Relaxed surfaces of Zr3SiN (Cmcm)

Miller indices refer to the conventional cell with roughly a = 3.4 Å, b = 11.1 Å, c = 8.7 Å. A slab's termination, or an adsorbate's site, needn't be the most stable one. Unless it was free, the lattice is the bulk crystal's, which may come from another functional.

A (130) slab (6 N, 6 Si and 18 Zr atoms), relaxed in RPBE:
30
Lattice="7.6674 0 0 0 8.6648 0 0 0 21.3288" pbc="T T F"
Si 2.068 6.499 7.416
Zr 7.397 4.823 7.922
Zr 4.744 6.499 7.87
Zr 7.397 8.174 7.922
N 5.202 0.01 8.154
N 5.202 4.323 8.154
Si 0.75 2.166 8.297
Zr 3.014 0.45 8.465
Zr 3.014 3.882 8.465
Zr 5.693 2.166 8.669
Si 7.295 6.499 10.022
Zr 2.38 6.499 10.178
Zr 5.149 4.816 10.556
Zr 5.149 8.181 10.556
N 2.884 0 10.664
N 2.884 4.332 10.664
Zr 0.619 0.483 10.772
Zr 0.619 3.849 10.772
Zr 3.389 2.166 11.151
Si 6.141 2.166 11.307
Zr 0.075 6.499 12.66
Zr 2.755 4.783 12.864
Zr 2.755 8.214 12.864
Si 5.019 6.499 13.032
N 0.566 4.342 13.175
N 0.566 8.655 13.175
Zr 6.039 0.491 13.406
Zr 6.039 3.842 13.406
Zr 1.025 2.166 13.459
Si 3.7 2.166 13.912

A (130) slab with H added as an adsorbate (1 H, 6 N, 6 Si and 18 Zr atoms), relaxed in RPBE with the first 16 atoms held:
31
Lattice="7.6674 0 0 0 8.6648 0 0 0 21.3288" pbc="T T F"
Si 2.068 6.499 6.166
Zr 4.744 6.499 6.62
Zr 7.397 4.823 6.672
Zr 7.397 8.174 6.672
N 5.202 0.01 6.904
N 5.202 4.323 6.904
Si 0.75 2.166 7.047
Zr 3.014 0.45 7.215
Zr 3.014 3.882 7.215
Zr 5.693 2.166 7.419
Si 7.295 6.499 8.772
Zr 2.38 6.499 8.928
Zr 5.149 4.816 9.306
Zr 5.149 8.181 9.306
N 2.884 0 9.414
N 2.884 4.332 9.414
Zr 0.616 0.485 9.53
Zr 0.616 3.847 9.53
Zr 3.395 2.166 9.894
Si 6.134 2.166 10.051
Zr 0.072 6.499 11.418
Zr 2.764 4.774 11.615
Zr 2.764 8.223 11.615
Si 5.013 6.499 11.789
N 0.577 4.351 11.924
N 0.577 8.646 11.924
Zr 6.037 0.496 12.173
Zr 1.023 2.166 12.237
Zr 6.037 3.836 12.173
Si 3.673 2.166 12.649
H 6.834 2.166 13.224

A (130) slab with H added as an adsorbate (1 H, 6 N, 6 Si and 18 Zr atoms), relaxed in RPBE with the first 16 atoms held:
31
Lattice="7.6674 0 0 0 8.6648 0 0 0 21.3288" pbc="T T F"
Si 2.068 6.499 6.166
Zr 4.744 6.499 6.62
Zr 7.397 4.823 6.672
Zr 7.397 8.174 6.672
N 5.202 0.01 6.904
N 5.202 4.323 6.904
Si 0.75 2.166 7.047
Zr 3.014 0.45 7.215
Zr 3.014 3.882 7.215
Zr 5.693 2.166 7.419
Si 7.295 6.499 8.772
Zr 2.38 6.499 8.928
Zr 5.149 4.816 9.306
Zr 5.149 8.181 9.306
N 2.884 0 9.414
N 2.884 4.332 9.414
Zr 0.621 0.489 9.522
Zr 0.621 3.844 9.522
Zr 3.396 2.166 9.876
Si 6.135 2.166 10.045
Zr 0.092 6.499 11.437
Zr 2.75 4.806 11.629
Zr 2.75 8.191 11.629
Si 5.029 6.499 11.764
N 0.54 0.024 11.91
N 0.54 4.308 11.91
Zr 6.031 0.497 12.144
Zr 6.031 3.835 12.144
Zr 1.025 2.166 12.211
H 1.938 6.499 12.464
Si 3.698 2.166 12.62

A (130) slab with OH added as an adsorbate (1 H, 6 N, 1 O, 6 Si and 18 Zr atoms), relaxed in RPBE with the first 16 atoms held:
32
Lattice="7.6674 0 0 0 8.6648 0 0 0 21.3288" pbc="T T F"
Si 2.068 6.499 6.166
Zr 4.744 6.499 6.62
Zr 7.397 4.823 6.672
Zr 7.397 8.174 6.672
N 5.202 0.01 6.904
N 5.202 4.323 6.904
Si 0.75 2.166 7.047
Zr 3.014 0.45 7.215
Zr 3.014 3.882 7.215
Zr 5.693 2.166 7.419
Si 7.295 6.499 8.772
Zr 2.38 6.499 8.928
Zr 5.149 4.816 9.306
Zr 5.149 8.181 9.306
N 2.884 0 9.414
N 2.884 4.332 9.414
Zr 0.618 0.487 9.529
Zr 0.618 3.845 9.529
Zr 3.4 2.166 9.891
Si 6.135 2.166 10.058
Zr 0.072 6.498 11.415
Zr 2.772 4.773 11.615
Zr 2.772 8.224 11.614
Si 5.024 6.498 11.803
N 0.592 4.36 11.905
N 0.592 8.636 11.906
Zr 6.029 0.5 12.173
Zr 6.029 3.831 12.171
Zr 1.016 2.166 12.256
Si 3.628 2.166 12.642
O 6.886 2.166 13.587
H 6.725 2.165 14.541

A (130) slab with N added as an adsorbate (9 N, 8 Si and 24 Zr atoms), relaxed in r2SCAN with the first 20 atoms held:
41
Lattice="7.6185 0 0 0 8.6036 0 0 0 23.8167" pbc="T T F"
Si 2.031 6.453 6.183
Zr 4.694 6.453 6.543
Zr 7.358 4.8 6.676
Zr 7.358 8.105 6.676
N 5.159 4.307 6.877
N 5.159 8.599 6.877
Si 0.74 2.151 7.08
Zr 2.965 0.439 7.204
Zr 2.965 3.863 7.204
Zr 5.648 2.151 7.362
Si 7.278 6.453 8.788
Zr 2.398 6.453 8.955
Zr 5.106 4.745 9.186
Zr 5.106 8.16 9.186
N 2.849 0.015 9.399
N 2.849 4.287 9.399
Zr 0.614 0.47 9.597
Zr 0.614 3.832 9.597
Zr 3.366 2.151 9.867
Si 6.077 2.151 9.992
Si 4.915 6.452 11.329
Zr 0.001 6.452 11.454
Zr 2.745 4.786 11.688
Zr 2.745 8.119 11.687
N 0.506 4.31 11.928
N 0.506 8.594 11.927
Zr 5.863 0.462 12.146
Zr 5.863 3.839 12.146
Zr 0.96 2.15 12.347
Si 3.675 2.15 12.53
Zr 5.331 6.452 13.94
Zr 0.413 4.719 14.124
Zr 0.413 8.185 14.123
Si 2.6 6.452 14.232
N 5.85 4.317 14.38
N 5.85 8.586 14.38
Zr 3.652 0.543 14.752
Zr 3.651 3.757 14.751
Zr 6.231 2.15 14.877
Si 1.233 2.15 15.085
N 4.369 2.15 15.77

A (130) slab with N added as an adsorbate (7 N, 6 Si and 18 Zr atoms), relaxed in RPBE with the first 16 atoms held:
31
Lattice="7.6674 0 0 0 8.6648 0 0 0 21.3288" pbc="T T F"
Si 2.068 6.499 6.166
Zr 4.744 6.499 6.62
Zr 7.397 4.823 6.672
Zr 7.397 8.174 6.672
N 5.202 0.01 6.904
N 5.202 4.323 6.904
Si 0.75 2.166 7.047
Zr 3.014 0.45 7.215
Zr 3.014 3.882 7.215
Zr 5.693 2.166 7.419
Si 7.295 6.499 8.772
Zr 2.38 6.499 8.928
Zr 5.149 4.816 9.306
Zr 5.149 8.181 9.306
N 2.884 0 9.414
N 2.884 4.332 9.414
Zr 0.614 0.485 9.549
Zr 0.614 3.848 9.549
Zr 3.384 2.166 9.887
Si 6.118 2.166 10.053
Zr 0.066 6.499 11.394
Zr 2.771 4.761 11.619
Zr 2.771 8.236 11.619
Si 4.995 6.499 11.788
N 0.593 4.364 11.864
N 0.593 8.633 11.864
Zr 6.068 0.537 12.273
Zr 0.977 2.166 12.315
Zr 6.068 3.795 12.273
Si 3.612 2.166 12.624
N 6.796 2.166 13.283

A (130) slab with F added as an adsorbate (1 F, 8 N, 8 Si and 24 Zr atoms), relaxed in r2SCAN with the first 20 atoms held:
41
Lattice="7.6185 0 0 0 8.6036 0 0 0 23.8167" pbc="T T F"
Si 2.031 6.453 6.183
Zr 4.694 6.453 6.543
Zr 7.358 4.8 6.676
Zr 7.358 8.105 6.676
N 5.159 4.307 6.877
N 5.159 8.599 6.877
Si 0.74 2.151 7.08
Zr 2.965 0.439 7.204
Zr 2.965 3.863 7.204
Zr 5.648 2.151 7.362
Si 7.278 6.453 8.788
Zr 2.398 6.453 8.955
Zr 5.106 4.745 9.186
Zr 5.106 8.16 9.186
N 2.849 0.015 9.399
N 2.849 4.287 9.399
Zr 0.614 0.47 9.597
Zr 0.614 3.832 9.597
Zr 3.366 2.151 9.867
Si 6.077 2.151 9.992
Si 4.909 6.453 11.332
Zr 0 6.453 11.451
Zr 2.754 4.771 11.714
Zr 2.754 8.135 11.714
N 0.512 4.319 11.914
N 0.513 8.587 11.914
Zr 5.871 0.454 12.14
Zr 5.871 3.849 12.14
Zr 0.96 2.151 12.34
Si 3.688 2.151 12.527
Zr 5.337 6.453 13.965
Zr 0.425 4.732 14.113
Zr 0.425 8.174 14.113
Si 2.636 6.453 14.256
N 5.853 4.308 14.435
N 5.853 8.598 14.435
Zr 3.629 0.504 14.652
Zr 3.628 3.799 14.651
Zr 6.318 2.151 14.788
Si 1.297 2.151 15.095
F 4.499 2.153 16.011

A (130) slab with F added as an adsorbate (1 F, 8 N, 8 Si and 24 Zr atoms), relaxed in r2SCAN with the first 20 atoms held:
41
Lattice="7.6185 0 0 0 8.6036 0 0 0 23.8167" pbc="T T F"
Si 2.031 6.453 6.183
Zr 4.694 6.453 6.543
Zr 7.358 4.8 6.676
Zr 7.358 8.105 6.676
N 5.159 4.307 6.877
N 5.159 8.599 6.877
Si 0.74 2.151 7.08
Zr 2.965 0.439 7.204
Zr 2.965 3.863 7.204
Zr 5.648 2.151 7.362
Si 7.278 6.453 8.788
Zr 2.398 6.453 8.955
Zr 5.106 4.745 9.186
Zr 5.106 8.16 9.186
N 2.849 0.015 9.399
N 2.849 4.287 9.399
Zr 0.614 0.47 9.597
Zr 0.614 3.832 9.597
Zr 3.366 2.151 9.867
Si 6.077 2.151 9.992
Si 4.904 6.453 11.337
Zr 7.614 6.453 11.458
Zr 2.743 4.765 11.711
Zr 2.743 8.14 11.71
N 0.509 4.316 11.94
N 0.509 8.589 11.94
Zr 5.872 0.442 12.134
Zr 5.872 3.86 12.134
Zr 0.962 2.151 12.346
Si 3.692 2.151 12.517
Zr 5.342 6.453 13.991
Zr 0.381 4.778 14.156
Si 2.641 6.453 14.17
Zr 0.381 8.128 14.156
N 5.759 0.058 14.418
N 5.759 4.244 14.418
Zr 3.597 0.495 14.621
Zr 3.597 3.807 14.622
Zr 6.266 2.151 14.765
Si 1.31 2.151 15.09
F 7.129 6.453 15.37

A (130) slab with CO added as an adsorbate (1 C, 8 N, 1 O, 8 Si and 24 Zr atoms), relaxed in r2SCAN with the first 20 atoms held:
42
Lattice="7.6185 0 0 0 8.6036 0 0 0 23.8167" pbc="T T F"
Si 2.031 6.453 6.183
Zr 4.694 6.453 6.543
Zr 7.358 4.8 6.676
Zr 7.358 8.105 6.676
N 5.159 4.307 6.877
N 5.159 8.599 6.877
Si 0.74 2.151 7.08
Zr 2.965 0.439 7.204
Zr 2.965 3.863 7.204
Zr 5.648 2.151 7.362
Si 7.278 6.453 8.788
Zr 2.398 6.453 8.955
Zr 5.106 4.745 9.186
Zr 5.106 8.16 9.186
N 2.849 0.015 9.399
N 2.849 4.287 9.399
Zr 0.614 0.47 9.597
Zr 0.614 3.832 9.597
Zr 3.366 2.151 9.867
Si 6.077 2.151 9.992
Si 4.913 6.452 11.317
Zr 0.01 6.451 11.453
Zr 2.749 4.765 11.688
Zr 2.747 8.129 11.668
N 0.502 4.302 11.931
N 0.503 8.599 11.929
Zr 5.864 0.452 12.138
Zr 5.857 3.85 12.131
Zr 0.977 2.149 12.364
Si 3.695 2.155 12.543
Zr 5.316 6.446 13.928
Zr 0.375 4.695 14.124
Zr 0.373 8.192 14.126
Si 2.561 6.428 14.184
N 5.814 4.314 14.397
N 5.825 8.568 14.402
Zr 3.595 0.469 14.728
Zr 3.612 3.874 14.725
Zr 6.149 2.151 14.895
Si 1.194 2.099 15.105
C 4.06 1.992 16.043
O 4.476 3.027 16.647
